Relaxed structures from a DFT study of the aqueous cleavage of the Ge-Si bond of Ge(OSiH3)(SiH3)2-SiH3 (a cluster model of SiGe under its native oxide) by OH⁻; 3 further explicit waters

They can include metastable forms and fragments. Learned potentials proposed many of the starting structures.

The reactants' complex (1 Ge, 19 H, 5 O and 4 Si atoms, charge -1, singlet), relaxed in B3LYP-D4 in a continuum of water:
29
pbc="F F F"
Si 0.912 2.774 0
O 0.477 1.182 0.076
Ge 0.666 -0.054 1.462
Si 2.891 0.245 2.323
Si -1.053 0.543 3.03
Si 0.341 -2.201 0.441
O 0.86 -0.123 -2.48
O -2.291 -3.064 -2.992
O -1.646 -0.552 -3.171
O -2.22 0.787 -0.976
H 2.348 2.93 0.35
H 0.678 3.237 -1.387
H 0.104 3.585 0.945
H 3.871 0.181 1.21
H 3.014 1.552 3.017
H 3.159 -0.851 3.288
H -0.95 -0.342 4.218
H -0.871 1.956 3.449
H -2.391 0.383 2.406
H 1.508 -2.571 -0.395
H -0.897 -2.205 -0.375
H 0.205 -3.18 1.55
H 0.765 0.328 -1.621
H -2.049 -3.292 -2.083
H -0.091 -0.28 -2.784
H -2.048 -2.077 -3.081
H -1.921 -0.114 -3.989
H -2.035 0.293 -1.838
H -1.335 0.932 -0.595

The products' complex (1 Ge, 19 H, 5 O and 4 Si atoms, charge -1, singlet), relaxed in B3LYP-D4 in a continuum of water:
29
pbc="F F F"
Si -0.953 1.05 2.07
O -0.771 0.902 0.449
Ge 0.201 -0.316 -0.553
Si -0.913 -0.272 -2.685
Si 2.502 0.392 -0.379
Si 0.261 3.869 -0.499
O -0.002 -1.878 0.239
O -0.098 -3.919 -1.438
O 1.598 -2.179 2.297
O -2.483 -2.486 0.899
H -1.421 2.425 2.374
H -1.957 0.087 2.597
H 0.329 0.808 2.786
H -1.106 1.123 -3.156
H -2.24 -0.927 -2.552
H -0.11 -1.01 -3.694
H 3.39 -0.761 -0.684
H 2.783 0.865 1
H 2.81 1.489 -1.332
H 1.077 3.346 0.622
H 0.347 2.955 -1.661
H 0.794 5.199 -0.895
H -1.15 4.027 -0.075
H -0.057 -3.141 -0.8
H -1.041 -4.126 -1.51
H 0.973 -2.061 1.51
H 1.507 -1.358 2.802
H -1.54 -2.223 0.658
H -2.73 -1.878 1.61

An intermediate (1 Ge, 19 H, 5 O and 4 Si atoms, charge -1, singlet), relaxed in B3LYP-D4 in a continuum of water:
29
pbc="F F F"
Si -2.422 -1.37 1.576
O -0.967 -0.79 1.208
Ge 0.057 -0.426 -0.919
Si 1.933 -1.198 0.337
Si -1.128 -2.278 -1.883
Si -1.249 1.54 -0.64
O 1.995 2.624 1.402
O 2.271 2.295 -1.403
O 0.114 1.018 2.78
O 0.983 0.214 -2.524
H -3.31 -1.515 0.38
H -3.163 -0.494 2.539
H -2.374 -2.727 2.209
H 3.141 -1.236 -0.537
H 1.664 -2.59 0.786
H 2.262 -0.379 1.527
H -0.293 -2.875 -2.962
H -2.418 -1.86 -2.495
H -1.411 -3.34 -0.881
H -1.143 2.424 -1.836
H -0.874 2.341 0.547
H -2.676 1.144 -0.508
H 1.323 2.029 1.804
H 1.91 3.097 -1.808
H 2.007 2.42 0.442
H 0.633 0.521 3.429
H -0.301 0.313 2.188
H 1.831 1.542 -1.888
H 1.604 -0.445 -2.869

An intermediate (1 Ge, 19 H, 5 O and 4 Si atoms, charge -1, singlet), relaxed in B3LYP-D4 in a continuum of water:
29
pbc="F F F"
Si -0.911 -1.362 1.862
O -0.87 -1.008 0.251
Ge 0.473 -0.502 -0.902
Si -0.571 0.066 -2.985
Si 2.188 -2.189 -0.798
Si 3.093 0.005 2.12
O 1.076 1.072 -0.221
O -3.411 -0.379 -0.782
O -0.899 2.611 0.826
O -3.148 2.403 -0.701
H -0.565 -0.178 2.685
H 0.027 -2.465 2.186
H -2.296 -1.788 2.177
H 0.518 0.303 -3.965
H -1.415 -1.063 -3.446
H -1.384 1.296 -2.834
H 1.803 -3.275 -1.738
H 2.312 -2.756 0.564
H 3.473 -1.6 -1.243
H 3.599 0.977 3.184
H 2.566 -1.067 3.067
H 4.433 -0.653 1.803
H 1.742 0.847 0.517
H -2.547 -0.662 -0.42
H -3.362 0.603 -0.762
H -0.551 3.514 0.885
H -0.157 2.071 0.446
H -2.905 2.666 -1.601
H -2.314 2.511 -0.174
